Relaxed surfaces of GaBiTe2 (R3m)

Miller indices refer to the conventional cell with roughly a = 4.4 Å, c = 24.4 Å. A slab's termination, or an adsorbate's site, needn't be the most stable one. Unless it was free, the lattice is the bulk crystal's, which may come from another functional.

A (01-15) slab (5 Bi, 5 Ga and 10 Te atoms), relaxed in r2SCAN with the first 4 atoms held:
20
Lattice="4.391 0 0 2.1955 10.3133 0 0 0 26.7923" pbc="T T F"
Te 4.391 10.295 13.23
Bi 4.391 2.127 13.294
Te 2.196 4.534 13.562
Ga 4.391 6.587 13.555
Te 2.195 4.837 7.274
Bi 4.391 6.929 7.559
Te 2.198 9.362 7.633
Ga 2.199 1.008 7.72
Te 4.39 2.354 10.165
Bi 2.195 4.475 10.341
Te 4.392 6.926 10.528
Ga 2.198 9.104 10.6
Te 2.196 7.911 16.108
Bi 4.392 10.177 16.383
Te 4.391 2.134 16.49
Ga 2.197 4.462 16.792
Te 4.392 5.438 18.918
Bi 2.197 7.528 19.009
Ga 4.394 1.678 19.472
Te 4.393 10.017 19.47

A (13-44) slab (10 Bi, 10 Ga and 20 Te atoms), relaxed in r2SCAN with the first 14 atoms held:
40
Lattice="9.5866 0 0 -1.5417 13.6357 0 0 0 24.9707" pbc="T T F"
Te 4.742 3.565 10.766
Bi 7.835 4.569 11.107
Ga 8.065 12.21 11.387
Te 1.058 5.739 11.505
Te 1.189 13.439 11.805
Bi 5.823 0.806 12.146
Ga 6.053 8.448 12.426
Te 8.634 1.976 12.544
Te -0.822 9.676 12.844
Bi 2.27 10.68 13.186
Ga 4.042 4.685 13.466
Te 5.081 11.85 13.584
Te 6.753 5.914 13.884
Bi 0.259 6.917 14.225
Ga 9.467 0.28 7.449
Te 2.65 1.163 7.616
Bi 5.855 2.268 8.3
Ga 5.977 9.841 8.499
Te 8.704 3.046 8.578
Te -1.017 11.112 8.728
Bi 1.899 12.368 9.129
Te 4.883 13.228 9.229
Ga 3.884 6.612 9.579
Te 6.713 7.304 9.696
Ga 1.86 2.398 10.111
Bi 0.133 8.427 10.299
Te 3.038 9.442 10.43
Ga 1.886 1.486 14.506
Te 3.133 8.037 14.534
Te 4.809 2.11 14.721
Bi 8.066 3.029 15.239
Te 1.209 4.211 15.45
Ga 8.222 10.577 15.738
Te 1.427 11.826 16.003
Bi 4.688 12.976 16.247
Te 8.914 0.52 16.556
Ga 6.263 7.391 16.603
Te -0.617 8.123 16.936
Bi 2.559 9.381 17.068
Te 5.428 10.28 17.335

A (0 1 -1 11) slab (7 Bi, 7 Ga and 14 Te atoms), relaxed in r2SCAN with the first 12 atoms held:
28
Lattice="4.391 0 0 2.1955 16.1435 0 0 0 28.7152" pbc="T T F"
Bi 2.196 4.962 11.92
Ga 4.391 12.29 11.903
Te 4.391 15.853 12.98
Te 4.391 7.097 13.064
Bi 4.391 1.677 13.836
Ga 2.196 9.005 13.819
Te 2.196 12.569 14.896
Te 2.196 3.812 14.98
Ga 4.391 5.721 15.736
Bi 4.391 14.536 15.753
Te 4.391 9.284 16.813
Te 4.391 0.528 16.897
Te 4.391 9.615 7.303
Bi 2.196 11.459 8.354
Te 2.196 6.195 9.11
Te 4.391 13.698 9.294
Bi 4.391 8.106 9.946
Ga 2.196 15.442 10.203
Te 4.391 3.016 11.085
Te 2.196 10.335 11.088
Ga 2.196 2.448 17.623
Bi 2.196 11.233 17.791
Te 2.196 5.975 18.468
Te 4.391 13.426 18.804
Bi 4.391 7.789 19.349
Ga 2.196 15.281 19.532
Te 2.196 10.063 20.641
Ga 4.391 11.844 21.428

A (0001) slab (2 Bi, 2 Ga and 4 Te atoms), relaxed in r2SCAN with the first 4 atoms held:
8
Lattice="4.391 0 0 -2.1955 3.8027 0 0 0 28.006" pbc="T T F"
Te 0 2.535 11.025
Ga 0 0 12.64
Te 0 2.535 15.366
Bi 0 0 17.097
Te 0 0 7.229
Bi 2.196 1.268 8.913
Te 2.196 1.268 19.226
Ga 0 2.535 20.777

A (02-27) slab (7 Bi, 7 Ga and 14 Te atoms), relaxed in r2SCAN with the first 12 atoms held:
28
Lattice="4.391 0 0 2.1955 18.5341 0 0 0 25.2246" pbc="T T F"
Ga 4.391 16.693 10.569
Te 2.196 14.669 10.909
Bi 4.391 12.25 11.033
Te 2.196 10.123 11.317
Ga 2.196 6.516 12.238
Te 4.391 4.492 12.578
Bi 2.196 2.073 12.703
Te 2.196 18.48 12.987
Ga 2.196 14.873 13.907
Te 4.391 12.848 14.247
Bi 2.196 10.429 14.372
Te 4.391 8.302 14.656
Ga 4.391 0.103 7.507
Te 4.391 16.653 7.638
Te 4.391 12.128 7.94
Bi 2.196 14.236 7.935
Te 2.196 6.416 9.23
Ga 4.391 8.399 9.163
Te 2.196 1.904 9.494
Bi 4.391 4.059 9.616
Te 2.196 2.529 15.715
Ga 4.391 4.553 15.684
Bi 2.196 18.49 15.916
Te 4.391 16.455 16.034
Ga 4.391 12.759 17.273
Te 2.196 10.845 17.463
Bi 4.391 8.24 17.585
Te 2.196 6.214 17.683

A (01-18) slab (7 Bi, 7 Ga and 14 Te atoms), relaxed in r2SCAN with the first 14 atoms held:
28
Lattice="4.391 0 0 0 13.0011 0 0 0 30.5784" pbc="T T F"
Ga 0 2.259 11.45
Te 0 5.942 11.99
Bi 2.196 8.015 12.547
Te 0 10.295 13.363
Ga 2.196 12.294 13.829
Te 2.196 2.976 14.369
Bi 0 5.048 14.926
Te 2.196 7.329 15.743
Ga 0 9.328 16.209
Te 0 0.01 16.749
Bi 2.196 2.082 17.306
Te 0 4.363 18.123
Ga 2.196 6.362 18.589
Te 2.196 10.045 19.129
Te 0 11.945 7.273
Bi 2.196 0.917 8.044
Te 0 3.268 8.651
Ga 2.196 5.11 9.29
Te 2.196 8.825 9.566
Bi 0 10.841 10.114
Te 2.196 0.203 10.921
Bi 0 12.115 19.828
Te 2.196 1.437 20.467
Ga 0 3.409 20.941
Te 0 7.002 21.281
Bi 2.196 8.932 21.853
Te 0 11.376 22.806
Ga 2.196 0.263 23.294

A (02-27) slab (14 Bi, 14 Ga and 28 Te atoms), relaxed in r2SCAN with the first 22 atoms held:
56
Lattice="8.7821 0 0 2.1955 18.5341 0 0 0 26.1452" pbc="T T F"
Te 2.196 14.669 10.909
Te 6.587 14.669 10.909
Bi 4.391 12.25 11.033
Bi 8.782 12.25 11.033
Te 2.196 10.123 11.317
Te 6.587 10.123 11.317
Ga 2.196 6.516 12.238
Ga 6.587 6.516 12.238
Te 4.391 4.492 12.578
Te 8.782 4.492 12.578
Bi 2.196 2.073 12.703
Bi 6.587 2.073 12.703
Te 2.196 18.48 12.987
Te 6.587 18.48 12.987
Ga 2.196 14.873 13.907
Ga 6.587 14.873 13.907
Te 4.391 12.848 14.247
Te 8.782 12.848 14.247
Bi 2.196 10.429 14.372
Bi 6.587 10.429 14.372
Te 4.391 8.302 14.656
Te 8.782 8.302 14.656
Ga 2.196 18.469 7.345
Te 4.349 16.539 7.588
Te 8.823 16.531 7.574
Bi 2.198 14.378 7.931
Te 4.395 12.039 8.026
Te 8.779 12.04 8.028
Bi 6.588 14.111 7.965
Te 2.196 6.368 9.23
Ga 4.371 8.421 9.214
Ga 8.77 8.39 9.207
Te 6.562 6.415 9.277
Te 2.165 1.884 9.574
Te 6.6 1.852 9.642
Bi 4.363 4.014 9.624
Bi 8.769 4.045 9.647
Ga 4.398 16.799 10.424
Ga 8.77 16.809 10.407
Ga 1.966 5.681 15.252
Ga 4.407 4.393 15.62
Te 2.199 2.557 15.788
Te 6.579 2.577 15.845
Bi 6.52 18.513 15.929
Bi 10.956 18.488 15.925
Ga 8.307 4.732 15.988
Te 4.384 16.487 16.136
Te 8.763 16.499 16.101
Ga 8.826 12.839 17.261
Ga 4.408 12.862 17.268
Te 2.256 10.875 17.512
Te 6.619 10.92 17.504
Bi 4.362 8.424 17.566
Bi 8.712 8.427 17.593
Te 6.636 6.285 17.749
Te 2.184 6.393 17.981

A (12-38) slab (8 Bi, 8 Ga and 16 Te atoms), relaxed in r2SCAN with the first 12 atoms held:
32
Lattice="9.5866 0 0 -4.0225 10.899 0 0 0 24.567" pbc="T T F"
Te -1.189 8.407 10.581
Ga 3.533 0.419 10.836
Te 4.506 6.086 11.131
Bi 5.305 9.034 11.435
Te 0.822 1.188 11.881
Ga 1.522 4.1 12.136
Te 2.495 9.766 12.431
Bi 7.316 1.816 12.735
Te -1.189 4.868 13.182
Ga -0.489 7.78 13.436
Te 4.506 2.548 13.731
Bi 5.305 5.496 14.036
Te 6.497 5.852 7.33
Bi -2.268 8.792 7.788
Te 2.916 0.936 8.06
Te 4.642 9.731 8.419
Ga 4.356 4.218 8.726
Bi 0.252 1.631 8.985
Te 0.924 4.773 9.328
Te 6.553 2.382 9.879
Ga 2.01 7.405 9.891
Bi 7.594 5.274 9.973
Te 6.36 8.568 14.305
Ga 1.854 0.259 14.887
Bi 3.062 9.147 15.266
Te 2.692 6.23 15.454
Ga 0.007 6.452 15.642
Te 8.276 1.407 15.927
Ga -1.029 4.198 16.066
Te 0.326 9.916 16.078
Bi 5.444 1.984 16.46
Te 6.167 4.963 16.971
